Relaxed structures: amorphous Si64B24Al7Zn5 oxide

A learned potential made each cell by melting and quenching, and DFT then relaxed it at 0 K.

A cell of the glass, with its volume free (Al3B9O66Si23Zn2), relaxed in r2SCAN+rVV10:
103
Lattice="11.3217 0 0 0 11.3217 0 0 0 11.3217" pbc="T T T"
O 3.203 0.397 0.265
O 7.308 5.576 0.413
Zn 9.863 9.862 0.464
O 0.557 0.207 0.616
O 1.96 9.436 0.562
O 6.758 10.247 0.744
O 2.642 7.01 0.819
Si 0.725 1.842 0.887
O 0.135 5.262 1
O 10.675 2.669 1.07
Al 1.856 5.504 1.054
Si 5.403 9.419 1.102
B 4.177 0.399 1.226
O 6.362 3.291 1.189
O 4.779 1.601 1.403
B 6.063 2.026 1.591
O 9.115 11.043 1.641
Si 10.557 4.161 1.743
Si 8.028 5.814 1.832
O 8.94 7.151 1.823
O 5.834 8.111 1.91
O 4.512 10.556 1.882
O 9.025 4.55 2.049
O 10.821 8.875 2.015
Si 7.57 11.048 1.96
O 7.032 1.245 2.132
O 1.677 2.012 2.208
Zn 0.982 9.832 2.469
Si 9.829 7.959 2.904
O 2.042 5.263 3.035
O 6.882 5.976 2.975
O 11.266 3.97 3.193
Si 5.863 7.213 3.25
O 7.142 10.318 3.382
O 1.921 10.996 3.447
O 4.324 6.771 3.467
Si 2.014 1.246 3.622
B 0.932 4.632 3.769
O 10.75 7.01 3.855
O 8.802 8.723 3.893
B 7.487 9.099 3.897
Si 2.962 6.264 4.143
O 3.508 1.614 4.206
O 6.508 8.223 4.359
O 1.923 7.477 4.455
O 1.065 1.879 4.795
O 0.939 4.767 5.096
Si 0.4 7.519 5.061
O 5.876 1.79 5.258
O 3.296 5.443 5.436
O 0.041 9.048 5.407
O 8.241 3.347 5.454
O 6.009 4.856 5.459
Si 4.344 1.598 5.579
Al 7.502 1.843 5.72
B 1.063 1.363 6.061
Si 7.409 4.525 6.179
B 0.23 5.185 6.188
O 0.502 0.166 6.276
Al 4.522 4.713 6.334
O 0.138 6.551 6.351
O 4.025 0.326 6.543
O 8.333 5.814 6.545
O 3.827 2.927 6.57
Si 0.299 9.971 6.724
O 8.073 0.653 6.766
O 11.062 4.269 7.04
O 1.656 2.013 7.127
O 1.645 9.332 7.375
B 2.725 2.732 7.516
B 4.656 11.08 7.647
O 6.919 3.894 7.664
O 10.398 9.975 7.73
O 4.68 5.287 7.942
O 8.883 7.929 8.036
O 5.849 0.231 8.088
Si 8.482 6.395 8.077
Si 7.472 0.31 8.23
O 4.022 10.071 8.311
Si 10.546 4.254 8.587
Si 6.052 4.923 8.66
Si 2.532 9.565 8.687
O 9.702 2.875 8.797
O 2.838 3.241 8.758
O 7.051 6.202 8.829
Si 9.353 9.293 8.763
O 8.041 10.254 8.814
O 9.618 5.54 8.861
O 7.81 1.488 9.297
B 8.579 2.585 9.541
O 0.549 4.317 9.491
O 2.583 8.236 9.63
O 1.806 10.744 9.579
Si 1.886 3.602 10.059
O 5.806 4.197 10.078
O 10.033 9.075 10.182
O 8.257 3.402 10.594
O 1.407 2.227 10.793
Si 6.927 4.081 11.232
O 2.588 4.477 11.192
Si 2.949 8.257 11.22
O 4.467 8.85 11.23
Si 1.883 10.913 11.17

A cell of the glass, with its volume free (Al2B8O63Si23Zn2), relaxed in r2SCAN+rVV10:
98
Lattice="11.1709 0 0 0 11.1709 0 0 0 11.1709" pbc="T T T"
Si 4.912 6.113 0.011
B 9.233 7.841 0.088
O 1.094 5.295 0.282
B 1.72 1.785 0.452
Si 7.876 5.455 0.539
O 2.538 0.713 0.625
Si 2.523 4.553 0.783
O 6.277 5.685 0.764
O 2.179 3.012 0.894
O 4.122 7.211 0.928
Si 0.621 8.608 0.9
O 10.338 7.721 0.988
O 4.66 10.983 1.102
B 3.663 0.665 1.43
Zn 10.917 5.956 1.731
O 1.574 7.54 1.704
O 0.693 9.916 1.826
O 8.765 5.554 1.909
Si 3.051 6.945 2.094
O 2.763 5.329 2.2
O 3.723 1.435 2.576
O 3.608 7.585 3.445
Si 0.87 10.308 3.404
O 1.432 0.635 3.495
O 9.558 1.006 3.453
O 9.66 3.647 3.513
Al 9.05 5.245 3.604
O 10.607 6.221 3.693
Si 2.706 1.581 3.824
B 9.427 10.859 3.774
O 8.185 10.305 3.941
O 10.548 10.1 3.999
O 2.048 3.041 4.169
O 1.917 9.411 4.243
Si 9.624 2.327 4.384
Si 2.747 8.115 4.718
O 8.009 5.743 4.854
O 1.694 6.946 5.032
Si 0.24 6.298 5.134
O 3.494 1.119 5.159
O 10.952 2.255 5.331
O 6.256 9.054 5.297
O 5.701 2.052 5.412
O 8.327 2.378 5.352
Si 1.032 3.275 5.433
Si 7.598 9.932 5.402
O 0.447 4.771 5.591
B 4.561 1.471 5.922
O 3.798 8.356 5.915
Si 7.114 1.707 6.146
O 5.815 6.594 6.104
O 8.784 9.122 6.134
O 7.265 0.117 6.192
O 10.564 7.141 6.226
Si 7.274 5.893 6.267
Si 5.366 8.138 6.295
O 1.881 2.976 6.774
O 7.03 4.443 6.941
Si 9.35 7.894 6.97
O 4.598 1.213 7.256
O 8.181 6.831 7.273
O 7.287 2.254 7.724
B 7.674 3.63 7.826
O 5.639 8.585 7.826
O 1.53 8.67 7.797
O 2.795 10.639 7.956
Si 1.571 2.76 8.334
B 2.607 9.322 8.28
O 9.975 8.61 8.377
Si 3.696 0.689 8.487
O 0.168 1.98 8.501
O 8.018 10.485 8.625
O 8.603 4.046 8.67
O 2.761 1.909 9.001
Al 0.489 8.062 8.997
O 1.508 4.165 9.134
O 0.145 6.41 9.22
O 3.448 8.675 9.167
Si 5.027 8.369 9.318
Si 9.255 9.87 9.339
Zn 7.588 1.043 9.385
O 10.417 10.969 9.635
O 4.664 0.314 9.677
Si 10.647 1.385 9.845
O 5.214 6.803 9.756
Si 0.396 5.026 9.928
O 9.197 2.116 10.03
B 9.015 3.633 10.005
O 10.285 4.214 10.357
O 0.872 8.797 10.528
O 5.705 9.275 10.471
O 9.056 9.066 10.736
O 8.467 6.783 10.923
Si 5.545 10.855 10.897
O 6.875 0.518 11.032
O 8.015 4.057 10.951
O 3.832 4.871 11.04
O 0.482 1.661 11.082

A cell of the glass, with its volume free (Al3B9O65Si23Zn), relaxed in r2SCAN+rVV10:
101
Lattice="11.4138 0 0 0 11.4138 0 0 0 11.4138" pbc="T T T"
O 10.747 9.403 0.03
O 3.547 5.703 0.063
O 10.16 6.974 0.064
Al 0.861 10.341 0.28
O 0.932 5.485 0.437
O 5.267 10.796 0.469
B 9.018 3.503 0.663
O 3.26 0.647 0.781
O 9.924 4.505 0.899
O 0.601 0.421 1.082
Si 10.198 8.22 1.106
O 1.897 9.235 1.086
Si 2.379 5.569 1.161
B 4.448 0.127 1.278
O 7.978 3.275 1.491
O 8.769 8.379 1.816
O 2.676 4.255 2.029
O 2.376 6.86 2.154
O 11.33 7.907 2.199
Si 1.526 8.224 2.274
Si 11.318 0.477 2.491
O 10.138 10.741 2.485
O 4.806 0.392 2.557
O 10.562 1.888 2.736
O 6.028 2.666 3.02
Si 7.373 3.538 2.965
B 8.082 8.438 3.023
B 2.447 3.397 3.061
O 7.078 5.106 3.174
O 3.392 2.478 3.372
Si 4.805 1.72 3.488
O 7.31 7.426 3.452
O 1.246 3.444 3.736
O 1.661 8.909 3.739
O 0.869 0.032 3.794
O 8.172 9.571 3.811
B 6.929 6.212 3.95
O 8.508 3.087 4.045
Si 9.455 10.529 3.96
Si 9.766 2.096 4.155
O 9.198 0.608 4.544
Si 0.807 9.998 4.584
O 10.617 9.741 4.795
B 0.853 2.798 4.891
O 5.018 1.256 5.023
O 10.923 2.613 5.169
O 6.389 6.162 5.204
O 1.799 2.352 5.742
O 5.682 3.666 5.676
O 1.405 9.759 6.102
Si 5.312 2.201 6.314
Si 5.675 5.164 6.263
O 4.153 5.687 6.543
O 11.261 7.613 6.46
O 8.687 8.199 6.633
O 8.492 10.912 6.843
O 9.502 5.591 7.042
Si 1.115 8.432 7.033
Si 9.849 7.16 7.089
O 6.468 1.596 7.219
Si 2.397 2.079 7.203
O 3.966 2.444 7.197
O 2.327 7.413 7.153
Si 8.09 9.442 7.456
O 2.225 0.566 7.709
O 6.414 5.188 7.686
Si 3.661 6.7 7.701
O 6.563 9.294 7.77
O 4.776 7.842 7.9
O 10.98 0.064 7.999
Si 9.434 11.308 8.124
O 1.552 3.056 8.225
O 9.41 3.601 8.408
Al 1.131 10.904 8.437
B 5.474 8.838 8.463
O 0.805 9.135 8.494
Si 9.493 5.251 8.715
O 9.927 7.147 8.721
O 9.055 9.812 8.835
O 8.873 1.236 8.897
Al 6.972 1.651 8.853
O 3.386 5.991 9.133
Si 6.648 4.784 9.244
B 1.2 2.553 9.436
Si 9.783 2.54 9.529
O 6.656 3.205 9.502
O 8.091 5.478 9.562
O 5.123 9.408 9.647
O 6.667 0.208 9.748
Zn 10.524 8.632 9.673
O 4.091 0.417 9.768
O 11.334 2.192 9.754
O 10.743 5.061 9.822
O 5.489 5.469 10.163
O 1.618 11.044 10.217
B 4.147 5.709 10.253
Si 5.351 10.906 10.257
O 2.185 2.233 10.351
Si 2.796 0.783 10.647
O 9.116 2.698 10.975
Si 10.814 5.479 11.377

A cell of the glass, with its volume free (Al2B8O63Si23Zn2), relaxed in r2SCAN+rVV10:
98
Lattice="11.2304 0 0 0 11.2304 0 0 0 11.2304" pbc="T T T"
O 10.089 10.54 0.234
O 9.745 4.32 0.382
O 6.701 4.996 0.497
O 9.457 6.904 0.497
O 8.183 9.17 0.562
O 5.474 2.665 0.699
Si 10.522 5.693 0.703
Si 10.494 0.767 0.818
O 0.846 1.046 0.984
Si 4.247 10.143 1.04
Si 5.85 6.228 1.089
Si 8.478 7.824 1.395
O 2.723 10.564 1.419
O 5.212 0.153 1.457
O 7.013 7.199 1.689
Si 4.894 1.708 1.824
Si 2.106 0.736 1.92
O 3.269 1.871 1.866
O 4.609 8.827 1.943
O 4.888 5.621 2.245
O 10.952 5.656 2.248
O 9.83 0.866 2.283
O 9.292 8.149 2.778
O 2.427 6.163 3.175
O 5.563 2.025 3.271
B 4.288 8.674 3.261
O 1.598 0.657 3.467
Al 0.782 6 3.505
Si 3.986 6.079 3.499
Si 9.375 1.455 3.702
O 9.487 3.041 3.707
O 4.525 7.54 3.946
O 3.627 9.679 3.929
O 7.882 0.879 3.954
Si 10.019 8.493 4.142
O 10.794 9.909 4.216
Si 6.345 1.103 4.357
O 5.569 10.894 4.39
O 0.067 7.383 4.516
B 4.231 10.74 4.495
B 2.018 0.357 4.709
O 0.502 4.688 4.741
Al 9.976 4.217 4.827
O 4.197 5.082 4.764
O 10.321 0.932 4.973
O 8.949 5.619 4.98
O 3.354 0.39 5.125
O 6.734 4.151 5.3
B 10.884 10.826 5.303
O 8.993 8.465 5.396
O 1.122 11.22 5.692
Si 5.379 4.932 5.837
O 6.222 1.638 5.857
Si 7.653 5.413 5.9
B 1.201 4.808 5.987
O 1.948 8.603 6.03
O 6.288 6.323 6.102
Si 0.814 7.55 6.114
O 10.056 3.478 6.449
O 1.383 6.07 6.438
O 10.296 10.417 6.572
Zn 10.996 1.681 6.703
O 1.631 3.732 6.657
Si 9.621 8.954 6.83
Zn 2.505 10.108 6.928
O 10.815 7.873 7.12
O 4.78 4.263 7.165
Si 6.761 1.412 7.351
O 8.147 4.986 7.408
O 8.115 2.263 7.586
O 7.112 11.102 7.621
Si 8.974 3.626 7.67
O 8.528 8.918 7.983
O 3.824 10.192 8.159
O 0.73 1.939 8.25
O 5.59 1.933 8.316
Si 1.671 3.229 8.26
Si 4.711 3.282 8.45
O 3.188 2.841 8.656
Si 7.453 9.926 8.672
O 6.122 9.101 9.009
O 9.708 3.684 9.087
O 1.252 4.463 9.236
Si 4.507 9.236 9.23
O 3.806 7.751 9.278
O 5.338 4.057 9.721
O 8.244 10.587 9.931
B 1.58 5.415 10.169
O 2.87 5.851 10.337
B 3.862 6.793 10.258
O 7.67 2.955 10.525
Si 9.269 3.208 10.569
O 4.358 9.844 10.728
O 9.946 1.825 10.985
Si 6.289 3.652 10.964
O 0.591 5.912 10.986
O 4.923 6.825 11.135
B 8.85 10.1 11.057

A cell of the glass, with its volume free (Al3B9O66Si23Zn2), relaxed in r2SCAN+rVV10:
103
Lattice="11.2867 0 0 0 11.2867 0 0 0 11.2867" pbc="T T T"
O 7.33 1.299 0.103
O 0.877 7.682 0.126
O 4.481 3.259 0.171
O 3.157 5.248 0.305
O 3.426 9.736 0.273
O 11.128 5.237 0.445
O 6.634 5.821 0.379
O 5.634 10.564 0.608
Si 7.18 11.012 0.581
O 8.685 3.99 0.722
B 3.93 4.287 0.889
O 0.917 9.571 1.339
B 0.547 8.259 1.398
Zn 1.116 0.24 1.5
Zn 7.657 2.566 1.451
Si 10.003 4.66 1.457
Al 7.595 5.322 1.708
O 7.79 11.053 2.099
O 1.41 1.859 2.195
O 4.066 4.461 2.242
O 9.19 5.869 2.18
O 10.588 3.5 2.435
O 11.272 7.553 2.386
O 7.154 3.885 2.827
O 2.552 6.833 2.793
Si 0.738 3.008 3.062
O 1.57 4.407 3.063
Si 2.909 5.27 3.111
O 4.658 7.757 3.079
B 3.314 7.928 3.115
O 9.417 9.097 3.118
O 6.699 6.19 3.345
O 6.899 8.905 3.3
Si 8.086 9.985 3.29
O 2.759 9.137 3.458
Si 10.443 7.994 3.719
Si 6.061 7.651 3.82
Si 6.9 4.745 4.203
O 3.358 0.383 4.365
O 0.544 2.442 4.584
O 3.607 5.273 4.587
O 9.85 6.806 4.634
O 8.202 10.879 4.611
O 3.764 2.92 4.689
O 0.157 8.743 4.733
Si 3.03 10.115 4.734
B 4.339 4.139 4.818
O 5.671 4.236 5.074
O 8.072 4.978 5.239
O 9.379 1.827 5.321
B 0.406 9.945 5.306
O 6.004 7.629 5.433
Si 3.617 1.543 5.479
O 4.301 9.544 5.496
O 10.743 10.896 5.479
O 10.502 4.35 5.556
Si 9.261 0.235 5.655
Si 10.695 2.744 5.7
Si 9.503 5.602 5.655
O 1.706 10.189 5.663
Si 5.372 8.791 6.411
O 4.824 1.157 6.573
O 2.538 1.679 6.716
O 6.515 9.802 6.875
O 8.738 11.167 7.126
O 10.989 2.351 7.233
O 9.462 6.123 7.186
O 4.592 8.133 7.642
Si 3.667 1.072 7.779
Si 7.512 10.492 7.947
O 3.357 10.804 8.146
O 1.142 0.196 8.548
B 2.093 10.452 8.591
Si 10.405 2.65 8.726
Si 9.63 5.639 8.728
O 8.098 9.226 8.815
O 6.807 0.294 8.879
O 10.465 4.269 8.86
O 8.918 2.169 9.003
O 3.875 1.898 9.151
O 3.91 4.511 9.206
Si 4.838 7.84 9.198
O 1.842 9.296 9.223
O 6.053 6.792 9.255
O 6.206 3.065 9.492
O 8.212 5.466 9.464
Al 7.361 1.785 9.578
O 10.46 6.757 9.587
B 0.769 0.728 9.75
O 1.482 5.658 9.711
O 0.098 1.916 9.82
Si 4.658 3.178 9.804
O 3.556 7.121 9.832
Si 3.054 5.615 10.017
O 5.227 9.14 10.077
B 8.085 9.033 10.16
Si 7.221 6.432 10.293
Si 0.323 6.304 10.621
O 8.002 7.803 10.729
O 1.128 0.009 10.877
Al 1.796 9.534 10.948
O 8.187 10.114 11.006
B 4.709 9.811 11.175

A cell of the glass, with its volume free (Al2B8O63Si23Zn2), relaxed in r2SCAN+rVV10:
98
Lattice="11.428 0 0 0 11.428 0 0 0 11.428" pbc="T T T"
O 6.047 2.554 0.334
O 7.126 9.644 0.278
O 6.631 7.319 0.378
B 6.238 8.628 0.366
O 4.257 4.465 0.516
O 4.886 8.875 0.476
Si 7.851 6.312 0.683
O 1.378 1.725 0.882
O 1.705 4.882 0.964
O 10.747 9.413 1.056
Si 7.608 10.981 1.058
O 9.286 6.926 1.236
O 3.492 6.721 1.346
Si 3.184 5.149 1.536
O 6.396 0.383 1.731
O 7.312 5.161 1.686
Si 4.188 8.105 1.716
Si 6.188 1.986 1.874
O 10.88 0.405 2.155
O 8.636 10.515 2.217
Si 0.717 1.392 2.321
Si 10.246 10.352 2.284
O 3.039 9.01 2.424
O 7.548 2.645 2.475
O 4.987 2.426 2.812
O 5.404 7.835 2.785
O 0.215 2.807 2.935
Si 7.833 4.175 2.88
O 9.42 4.323 3.043
O 3.334 4.617 3.025
O 1.791 0.628 3.254
B 2.614 8.659 3.681
O 10.587 9.712 3.719
Si 10.762 3.843 3.784
Al 3.972 3.278 3.907
O 1.358 8.893 4.065
O 0.147 5.213 4.159
O 4.162 11.181 4.226
O 7.045 4.538 4.269
Si 5.171 7.954 4.379
Si 2.789 0.594 4.531
O 3.52 8.007 4.538
B 0.173 9.323 4.587
O 3.155 2.114 4.889
O 5.848 9.295 4.942
O 5.818 6.697 5.142
O 10.389 3.102 5.193
O 4.626 4.372 5.376
Si 5.213 10.722 5.388
Si 6.152 5.156 5.457
O 6.317 0.441 5.597
Si 0.754 5.384 5.645
O 2.079 4.432 5.698
O 2.083 11.136 5.723
O 11.346 9.366 5.911
O 1.237 6.863 6.048
B 7.535 0.399 6.252
Zn 9.759 10.076 6.273
B 10.612 3.508 6.489
Si 3.417 4.799 6.467
O 8.112 10.625 6.472
O 8.075 1.602 6.642
B 2.411 7.329 6.593
O 11.15 4.759 6.733
O 4.356 10.471 6.757
O 3.425 6.372 6.908
Si 2.751 10.206 6.902
O 6.582 4.924 6.965
O 2.553 8.606 6.962
O 10.335 2.674 7.514
O 3.556 4.016 7.88
O 2.951 1.423 8.022
Si 8.893 2.071 7.968
O 5.535 2.41 7.973
Al 6.573 3.802 8.308
O 2.117 10.688 8.317
Si 4.034 2.504 8.463
B 2.161 0.545 8.747
O 8.101 3.208 8.757
O 9.164 0.76 8.877
Zn 3.903 5.406 9.457
O 1.462 0.909 9.833
O 5.656 4.517 9.772
O 2.222 5.854 9.928
O 3.956 2.63 10.094
O 1.035 3.486 10.301
Si 9.622 0.498 10.396
O 10.316 10.465 10.387
O 10.316 8.132 10.522
O 8.545 5.949 10.647
Si 0.786 1.984 10.821
Si 1.207 5.011 10.845
O 10.625 1.677 10.852
O 11.182 5.7 10.936
Si 5.042 3.489 10.961
Si 9.958 6.682 11.149
B 10.464 9.344 11.142
O 8.357 0.486 11.401
